Relaxed structures from a DFT study of W (Im-3m); in compression along [110]

They can include metastable forms, forms that only their symmetry keeps from distorting, and reference structures, such as a clean host or a free molecule. Many lattices were held, and may come from another functional.

The crystal (W), relaxed in r2SCAN with its compressive strain held at 0.8% and its other strains free:
{"group": "Fmmm", "cell": {"a": 3.173, "b": 4.443, "c": 4.491}, "sites": [["W", "4a", 0, 0, 0]]}

The crystal (W), relaxed in r2SCAN with its compressive strain held at 2% and its other strains free:
{"group": "Fmmm", "cell": {"a": 3.184, "b": 4.389, "c": 4.509}, "sites": [["W", "4a", 0, 0, 0]]}

The crystal (W), relaxed in r2SCAN with its compressive strain held at 4% and its other strains free:
{"group": "Fmmm", "cell": {"a": 3.204, "b": 4.3, "c": 4.542}, "sites": [["W", "4a", 0, 0, 0]]}

The crystal (W), relaxed in r2SCAN with its compressive strain held at 6% and its other strains free:
{"group": "Fmmm", "cell": {"a": 3.232, "b": 4.21, "c": 4.57}, "sites": [["W", "4a", 0, 0, 0]]}

The crystal (W), relaxed in r2SCAN with its compressive strain held at 8% and its other strains free:
{"group": "Fmmm", "cell": {"a": 3.267, "b": 4.12, "c": 4.598}, "sites": [["W", "4a", 0, 0, 0]]}

The crystal (W), relaxed in r2SCAN with its compressive strain held at 10% and its other strains free:
{"group": "Fmmm", "cell": {"a": 3.318, "b": 4.031, "c": 4.624}, "sites": [["W", "4a", 0, 0, 0]]}

The crystal (W), relaxed in r2SCAN with its compressive strain held at 12% and its other strains free:
{"group": "Fmmm", "cell": {"a": 3.392, "b": 3.941, "c": 4.643}, "sites": [["W", "4a", 0, 0, 0]]}

The crystal (W), relaxed in r2SCAN with its compressive strain held at 14% and its other strains free:
{"group": "Fmmm", "cell": {"a": 3.518, "b": 3.852, "c": 4.646}, "sites": [["W", "4a", 0, 0, 0]]}

The crystal (W), relaxed in r2SCAN with its compressive strain held at 13% and its other strains free:
{"group": "Fmmm", "cell": {"a": 3.444, "b": 3.896, "c": 4.648}, "sites": [["W", "4a", 0, 0, 0]]}

The crystal (W), relaxed in r2SCAN with its compressive strain held at 12.5% and its other strains free:
{"group": "Fmmm", "cell": {"a": 3.416, "b": 3.919, "c": 4.646}, "sites": [["W", "4a", 0, 0, 0]]}

The crystal (W), relaxed in r2SCAN with its compressive strain held at 11.25% and its other strains free:
{"group": "Fmmm", "cell": {"a": 3.363, "b": 3.975, "c": 4.636}, "sites": [["W", "4a", 0, 0, 0]]}

The crystal (W), relaxed in PBEsol with its compressive strain held at 0.8% and its other strains free:
{"group": "Fmmm", "cell": {"a": 3.16, "b": 4.424, "c": 4.472}, "sites": [["W", "4a", 0, 0, 0]]}

The crystal (W), relaxed in PBEsol with its compressive strain held at 2% and its other strains free:
{"group": "Fmmm", "cell": {"a": 3.171, "b": 4.371, "c": 4.491}, "sites": [["W", "4a", 0, 0, 0]]}

The crystal (W), relaxed in PBEsol with its compressive strain held at 4% and its other strains free:
{"group": "Fmmm", "cell": {"a": 3.193, "b": 4.281, "c": 4.521}, "sites": [["W", "4a", 0, 0, 0]]}

The crystal (W), relaxed in PBEsol with its compressive strain held at 6% and its other strains free:
{"group": "Fmmm", "cell": {"a": 3.221, "b": 4.192, "c": 4.55}, "sites": [["W", "4a", 0, 0, 0]]}

The crystal (W), relaxed in PBEsol with its compressive strain held at 8% and its other strains free:
{"group": "Fmmm", "cell": {"a": 3.259, "b": 4.103, "c": 4.579}, "sites": [["W", "4a", 0, 0, 0]]}

The crystal (W), relaxed in PBEsol with its compressive strain held at 10% and its other strains free:
{"group": "Fmmm", "cell": {"a": 3.31, "b": 4.014, "c": 4.603}, "sites": [["W", "4a", 0, 0, 0]]}

The crystal (W), relaxed in PBEsol with its compressive strain held at 12% and its other strains free:
{"group": "Fmmm", "cell": {"a": 3.387, "b": 3.925, "c": 4.619}, "sites": [["W", "4a", 0, 0, 0]]}

The crystal (W), relaxed in PBEsol with its compressive strain held at 14% and its other strains free:
{"group": "Fmmm", "cell": {"a": 3.522, "b": 3.835, "c": 4.613}, "sites": [["W", "4a", 0, 0, 0]]}

The crystal (W), relaxed in PBEsol with its compressive strain held at 13% and its other strains free:
{"group": "Fmmm", "cell": {"a": 3.443, "b": 3.88, "c": 4.62}, "sites": [["W", "4a", 0, 0, 0]]}

The crystal (W), relaxed in PBEsol with its compressive strain held at 12.5% and its other strains free:
{"group": "Fmmm", "cell": {"a": 3.412, "b": 3.902, "c": 4.62}, "sites": [["W", "4a", 0, 0, 0]]}

The crystal (W), relaxed in PBEsol with its compressive strain held at 11.18% and its other strains free:
{"group": "Fmmm", "cell": {"a": 3.354, "b": 3.961, "c": 4.613}, "sites": [["W", "4a", 0, 0, 0]]}

The crystal (W), relaxed in RPBE with its compressive strain held at 0.8% and its other strains free:
{"group": "Fmmm", "cell": {"a": 3.202, "b": 4.483, "c": 4.531}, "sites": [["W", "4a", 0, 0, 0]]}

The crystal (W), relaxed in RPBE with its compressive strain held at 2% and its other strains free:
{"group": "Fmmm", "cell": {"a": 3.214, "b": 4.429, "c": 4.549}, "sites": [["W", "4a", 0, 0, 0]]}

The crystal (W), relaxed in RPBE with its compressive strain held at 4% and its other strains free:
{"group": "Fmmm", "cell": {"a": 3.235, "b": 4.339, "c": 4.58}, "sites": [["W", "4a", 0, 0, 0]]}

The crystal (W), relaxed in RPBE with its compressive strain held at 6% and its other strains free:
{"group": "Fmmm", "cell": {"a": 3.265, "b": 4.248, "c": 4.609}, "sites": [["W", "4a", 0, 0, 0]]}

The crystal (W), relaxed in RPBE with its compressive strain held at 8% and its other strains free:
{"group": "Fmmm", "cell": {"a": 3.302, "b": 4.158, "c": 4.637}, "sites": [["W", "4a", 0, 0, 0]]}

The crystal (W), relaxed in RPBE with its compressive strain held at 10% and its other strains free:
{"group": "Fmmm", "cell": {"a": 3.356, "b": 4.068, "c": 4.661}, "sites": [["W", "4a", 0, 0, 0]]}

The crystal (W), relaxed in RPBE with its compressive strain held at 12% and its other strains free:
{"group": "Fmmm", "cell": {"a": 3.436, "b": 3.977, "c": 4.676}, "sites": [["W", "4a", 0, 0, 0]]}

The crystal (W), relaxed in RPBE with its compressive strain held at 14% and its other strains free:
{"group": "Fmmm", "cell": {"a": 3.577, "b": 3.887, "c": 4.669}, "sites": [["W", "4a", 0, 0, 0]]}

The crystal (W), relaxed in RPBE with its compressive strain held at 13% and its other strains free:
{"group": "Fmmm", "cell": {"a": 3.494, "b": 3.932, "c": 4.677}, "sites": [["W", "4a", 0, 0, 0]]}

The crystal (W), relaxed in RPBE with its compressive strain held at 12.5% and its other strains free:
{"group": "Fmmm", "cell": {"a": 3.462, "b": 3.955, "c": 4.677}, "sites": [["W", "4a", 0, 0, 0]]}

The crystal (W), relaxed in RPBE with its compressive strain held at 11.08% and its other strains free:
{"group": "Fmmm", "cell": {"a": 3.398, "b": 4.019, "c": 4.669}, "sites": [["W", "4a", 0, 0, 0]]}
